Relaxed crystal structures

Cr3Be3C (Fd-3m), relaxed in PBEsol:
{"group": "Fd-3m", "origin": 2, "cell": {"a": 10.018}, "sites": [["Be", "16c", 0, 0, 0], ["Cr", "48f", 0.4285, 0.125, 0.125], ["Be", "32e", 0.2068, 0.2068, 0.2068], ["C", "16d", 0.5, 0.5, 0.5]]}
